Relaxed structures from a DFT study of PO adsorbed on Si-terminated MnP-type RhSi(011) (axes b < a < c)

They can include metastable forms and reference structures, such as a clean host or a free molecule. Learned potentials proposed many of the starting structures, and made any amorphous part.

A slab (OPRh48Si48), relaxed in rev-vdW-DF2 with the first 48 atoms held:
98
Lattice="13.2151 0 0 -5.5688 11.9845 0 0 0 22.5" pbc="T T F"
Si 12.645 1.027 6
Si 5.431 1.414 6
Si 7.949 4.023 6
Si 0.735 4.41 6
Si 3.253 7.019 6
Si 9.255 7.406 6
Si -1.443 10.016 6
Si 4.559 10.403 6
Rh 10.353 0.718 6.726
Rh 1.421 2.201 6.726
Rh 5.657 3.714 6.726
Rh 9.94 5.197 6.726
Rh 0.961 6.71 6.726
Rh 5.244 8.194 6.726
Rh -3.735 9.707 6.726
Rh 0.548 11.19 6.726
Rh 3.475 0.243 6.992
Rh 7.711 1.756 6.992
Rh -1.221 3.239 6.992
Rh 3.015 4.752 6.992
Rh 7.298 6.235 6.992
Rh -1.681 7.748 6.992
Rh 2.602 9.231 6.992
Rh 6.838 10.744 6.992
Si 3.701 2.543 7.718
Si 9.702 2.93 7.718
Si -0.995 5.539 7.718
Si 5.006 5.926 7.718
Si 7.524 8.535 7.718
Si 0.31 8.922 7.718
Si 2.828 11.531 7.718
Si -4.386 11.918 7.718
Si 0.161 2.173 8.795
Si 6.162 2.559 8.795
Si 8.68 5.169 8.795
Si 1.466 5.556 8.795
Si 3.984 8.165 8.795
Si -3.23 8.552 8.795
Si -0.712 11.161 8.795
Si 5.289 11.548 8.795
Rh 6.848 0.35 9.521
Rh 11.084 1.863 9.521
Rh 2.152 3.346 9.521
Rh 6.388 4.859 9.521
Rh -2.544 6.343 9.521
Rh 1.692 7.856 9.521
Rh 5.975 9.339 9.521
Rh -3.004 10.852 9.521
Rh 4.225 1.397 9.73
Rh 8.44 2.916 9.726
Rh -0.481 4.395 9.741
Rh 3.742 5.913 9.729
Rh 8.045 7.388 9.746
Rh -0.949 8.91 9.736
Rh 3.354 10.388 9.739
Rh 7.566 11.911 9.734
Si 9.123 0.712 10.488
Si 1.928 1.089 10.487
Si 4.419 3.72 10.482
Si 10.417 4.087 10.516
Si -0.261 6.701 10.491
Si 5.743 7.075 10.473
Si 8.246 9.709 10.475
Si 1.063 10.069 10.483
Si 6.996 3.801 11.616
Si 9.492 6.48 11.633
Si 5.626 0.453 11.652
Si 11.705 0.816 11.67
Si 0.925 3.48 11.674
Si 2.352 6.781 11.677
Si 4.759 9.441 11.672
Si -2.364 9.802 11.666
Rh 3.316 0.182 12.268
Rh 7.717 1.595 12.265
Rh -1.423 3.209 12.273
Rh 3.044 4.571 12.302
Rh 7.24 6.147 12.316
Rh -1.664 7.588 12.289
Rh 2.469 9.158 12.264
Rh 6.839 10.58 12.273
Rh 5.025 2.624 12.434
Rh 0.712 1.192 12.507
Rh 0.332 5.648 12.512
Rh 4.594 7.111 12.509
Rh 8.853 8.649 12.477
Rh -0.137 10.159 12.51
Rh 4.15 11.638 12.509
Rh 9.186 4.195 12.773
Si 0.577 7.95 13.045
Si 6.541 8.346 13.048
Si -4.147 10.953 13.034
Si 1.85 11.342 13.05
Si 9.923 1.956 13.071
Si 2.728 2.358 13.056
Si -1.958 5.372 13.085
Si 5.281 4.897 13.26
P 7.708 5.181 14.367
O 6.173 4.627 14.717

A slab (OPRh48Si48), relaxed in rev-vdW-DF2 with the first 48 atoms held:
98
Lattice="13.2151 0 0 -5.5688 11.9845 0 0 0 22.5" pbc="T T F"
Si 12.645 1.027 6
Si 5.431 1.414 6
Si 7.949 4.023 6
Si 0.735 4.41 6
Si 3.253 7.019 6
Si 9.255 7.406 6
Si -1.443 10.016 6
Si 4.559 10.403 6
Rh 10.353 0.718 6.726
Rh 1.421 2.201 6.726
Rh 5.657 3.714 6.726
Rh 9.94 5.197 6.726
Rh 0.961 6.71 6.726
Rh 5.244 8.194 6.726
Rh -3.735 9.707 6.726
Rh 0.548 11.19 6.726
Rh 3.475 0.243 6.992
Rh 7.711 1.756 6.992
Rh -1.221 3.239 6.992
Rh 3.015 4.752 6.992
Rh 7.298 6.235 6.992
Rh -1.681 7.748 6.992
Rh 2.602 9.231 6.992
Rh 6.838 10.744 6.992
Si 3.701 2.543 7.718
Si 9.702 2.93 7.718
Si -0.995 5.539 7.718
Si 5.006 5.926 7.718
Si 7.524 8.535 7.718
Si 0.31 8.922 7.718
Si 2.828 11.531 7.718
Si -4.386 11.918 7.718
Si 0.161 2.173 8.795
Si 6.162 2.559 8.795
Si 8.68 5.169 8.795
Si 1.466 5.556 8.795
Si 3.984 8.165 8.795
Si -3.23 8.552 8.795
Si -0.712 11.161 8.795
Si 5.289 11.548 8.795
Rh 6.848 0.35 9.521
Rh 11.084 1.863 9.521
Rh 2.152 3.346 9.521
Rh 6.388 4.859 9.521
Rh -2.544 6.343 9.521
Rh 1.692 7.856 9.521
Rh 5.975 9.339 9.521
Rh -3.004 10.852 9.521
Rh 4.222 1.394 9.732
Rh 8.434 2.914 9.719
Rh -0.467 4.394 9.722
Rh 3.744 5.916 9.735
Rh 8.052 7.387 9.729
Rh -0.955 8.907 9.736
Rh 3.353 10.389 9.741
Rh 7.568 11.913 9.739
Si 10.451 4.098 10.428
Si 9.124 0.715 10.49
Si 1.927 1.079 10.486
Si 4.421 3.703 10.486
Si -0.29 6.706 10.483
Si 5.756 7.074 10.477
Si 8.256 9.694 10.477
Si 1.054 10.07 10.487
Si 0.947 3.457 11.623
Si 5.612 0.458 11.672
Si 11.667 0.789 11.671
Si 6.978 3.766 11.65
Si 9.479 6.416 11.704
Si 2.308 6.783 11.67
Si 4.736 9.452 11.669
Si -2.377 9.762 11.672
Rh -1.359 3.124 12.176
Rh 7.144 6.146 12.241
Rh 6.838 10.563 12.25
Rh 3.307 0.163 12.262
Rh 7.715 1.561 12.255
Rh 3.016 4.58 12.275
Rh -1.69 7.545 12.291
Rh 2.436 9.15 12.269
Rh 9.207 4.123 12.368
Rh 0.709 1.172 12.515
Rh 5.006 2.635 12.506
Rh 0.302 5.61 12.454
Rh 4.545 7.156 12.498
Rh 8.843 8.618 12.491
Rh -0.157 10.148 12.507
Rh 4.148 11.64 12.498
Si 2.706 2.343 13.048
Si 5.245 4.946 13.046
Si 6.542 8.328 13.025
Si -4.158 10.932 13.039
Si 0.531 7.918 13.056
Si 1.838 11.332 13.059
Si 9.898 1.975 13.245
Si -2.025 5.284 13.284
P -1.393 3.291 14.524
O 10.458 2.333 14.81

A slab (OPRh48Si48), relaxed in rev-vdW-DF2 with the first 48 atoms held:
98
Lattice="13.2151 0 0 -5.5688 11.9845 0 0 0 22.5" pbc="T T F"
Si 12.645 1.027 6
Si 5.431 1.414 6
Si 7.949 4.023 6
Si 0.735 4.41 6
Si 3.253 7.019 6
Si 9.255 7.406 6
Si -1.443 10.016 6
Si 4.559 10.403 6
Rh 10.353 0.718 6.726
Rh 1.421 2.201 6.726
Rh 5.657 3.714 6.726
Rh 9.94 5.197 6.726
Rh 0.961 6.71 6.726
Rh 5.244 8.194 6.726
Rh -3.735 9.707 6.726
Rh 0.548 11.19 6.726
Rh 3.475 0.243 6.992
Rh 7.711 1.756 6.992
Rh -1.221 3.239 6.992
Rh 3.015 4.752 6.992
Rh 7.298 6.235 6.992
Rh -1.681 7.748 6.992
Rh 2.602 9.231 6.992
Rh 6.838 10.744 6.992
Si 3.701 2.543 7.718
Si 9.702 2.93 7.718
Si -0.995 5.539 7.718
Si 5.006 5.926 7.718
Si 7.524 8.535 7.718
Si 0.31 8.922 7.718
Si 2.828 11.531 7.718
Si -4.386 11.918 7.718
Si 0.161 2.173 8.795
Si 6.162 2.559 8.795
Si 8.68 5.169 8.795
Si 1.466 5.556 8.795
Si 3.984 8.165 8.795
Si -3.23 8.552 8.795
Si -0.712 11.161 8.795
Si 5.289 11.548 8.795
Rh 6.848 0.35 9.521
Rh 11.084 1.863 9.521
Rh 2.152 3.346 9.521
Rh 6.388 4.859 9.521
Rh -2.544 6.343 9.521
Rh 1.692 7.856 9.521
Rh 5.975 9.339 9.521
Rh -3.004 10.852 9.521
Rh 4.221 1.394 9.726
Rh 8.44 2.917 9.728
Rh -0.469 4.396 9.737
Rh 8.052 7.384 9.716
Rh -0.948 8.912 9.735
Rh 3.346 10.379 9.738
Rh 7.569 11.908 9.737
Rh 3.748 5.925 9.77
Si 9.126 0.708 10.475
Si 1.93 1.09 10.477
Si 4.435 3.705 10.497
Si 10.445 4.079 10.477
Si -0.282 6.7 10.483
Si 5.782 7.073 10.454
Si 8.251 9.692 10.48
Si 1.055 10.073 10.496
Si 2.272 6.808 11.606
Si 5.609 0.465 11.659
Si 11.706 0.785 11.665
Si 0.933 3.464 11.666
Si 6.991 3.789 11.657
Si 9.428 6.45 11.656
Si 4.733 9.424 11.674
Si -2.387 9.774 11.668
Rh 3.309 0.166 12.249
Rh 7.12 6.15 12.224
Rh 7.705 1.581 12.252
Rh -1.381 3.164 12.255
Rh -1.688 7.566 12.267
Rh 2.433 9.154 12.29
Rh 6.82 10.544 12.258
Rh 2.976 4.609 12.37
Rh 0.717 1.166 12.494
Rh 5.013 2.656 12.494
Rh 9.226 4.157 12.496
Rh 0.321 5.644 12.515
Rh 4.475 7.098 12.495
Rh 8.825 8.623 12.496
Rh -0.164 10.157 12.512
Rh 4.139 11.624 12.488
Si 9.935 1.947 13.033
Si -1.993 5.334 13.036
Si -4.165 10.931 13.035
Si 1.836 11.337 13.04
Si 2.719 2.331 13.068
Si 0.528 7.948 13.068
Si 6.506 8.29 13.056
Si 5.382 4.897 13.298
P 3.368 5.918 14.296
O 4.76 5.139 14.876

A slab (OPRh48Si48), relaxed in rev-vdW-DF2 with the first 48 atoms held:
98
Lattice="13.2151 0 0 -5.5688 11.9845 0 0 0 22.5" pbc="T T F"
Si 12.645 1.027 6
Si 5.431 1.414 6
Si 7.949 4.023 6
Si 0.735 4.41 6
Si 3.253 7.019 6
Si 9.255 7.406 6
Si -1.443 10.016 6
Si 4.559 10.403 6
Rh 10.353 0.718 6.726
Rh 1.421 2.201 6.726
Rh 5.657 3.714 6.726
Rh 9.94 5.197 6.726
Rh 0.961 6.71 6.726
Rh 5.244 8.194 6.726
Rh -3.735 9.707 6.726
Rh 0.548 11.19 6.726
Rh 3.475 0.243 6.992
Rh 7.711 1.756 6.992
Rh -1.221 3.239 6.992
Rh 3.015 4.752 6.992
Rh 7.298 6.235 6.992
Rh -1.681 7.748 6.992
Rh 2.602 9.231 6.992
Rh 6.838 10.744 6.992
Si 3.701 2.543 7.718
Si 9.702 2.93 7.718
Si -0.995 5.539 7.718
Si 5.006 5.926 7.718
Si 7.524 8.535 7.718
Si 0.31 8.922 7.718
Si 2.828 11.531 7.718
Si -4.386 11.918 7.718
Si 0.161 2.173 8.795
Si 6.162 2.559 8.795
Si 8.68 5.169 8.795
Si 1.466 5.556 8.795
Si 3.984 8.165 8.795
Si -3.23 8.552 8.795
Si -0.712 11.161 8.795
Si 5.289 11.548 8.795
Rh 6.848 0.35 9.521
Rh 11.084 1.863 9.521
Rh 2.152 3.346 9.521
Rh 6.388 4.859 9.521
Rh -2.544 6.343 9.521
Rh 1.692 7.856 9.521
Rh 5.975 9.339 9.521
Rh -3.004 10.852 9.521
Rh 4.218 1.379 9.713
Rh 8.439 2.923 9.728
Rh -0.47 4.391 9.734
Rh 3.742 5.921 9.72
Rh 8.046 7.384 9.737
Rh -0.951 8.911 9.73
Rh 3.352 10.383 9.735
Rh 7.578 11.918 9.745
Si 4.437 3.713 10.423
Si 9.127 0.711 10.476
Si 1.942 1.088 10.511
Si 10.443 4.082 10.48
Si -0.27 6.696 10.48
Si 5.771 7.056 10.477
Si 8.255 9.696 10.488
Si 1.059 10.063 10.483
Si 5.606 0.424 11.648
Si 2.3 6.809 11.626
Si 11.718 0.789 11.674
Si 0.935 3.406 11.669
Si 6.955 3.805 11.711
Si 9.412 6.449 11.675
Si 4.751 9.457 11.671
Si -2.385 9.779 11.671
Rh 7.7 1.578 12.236
Rh 2.96 4.59 12.155
Rh 3.306 0.156 12.27
Rh 4.981 2.591 12.349
Rh -1.384 3.163 12.252
Rh 7.107 6.137 12.291
Rh -1.68 7.559 12.257
Rh 2.448 9.155 12.268
Rh 6.843 10.563 12.269
Rh 4.525 7.142 12.443
Rh 0.726 1.178 12.52
Rh 9.222 4.158 12.497
Rh 0.33 5.626 12.501
Rh 8.836 8.627 12.504
Rh -0.152 10.14 12.506
Rh 4.141 11.632 12.497
Si 9.93 1.951 13.031
Si -1.986 5.331 13.034
Si 1.841 11.333 13.04
Si 0.546 7.931 13.053
Si 6.522 8.309 13.055
Si -4.146 10.933 13.069
Si 5.16 4.91 13.238
Si 2.761 2.326 13.292
P 2.864 4.302 14.528
O 4.519 4.647 14.795
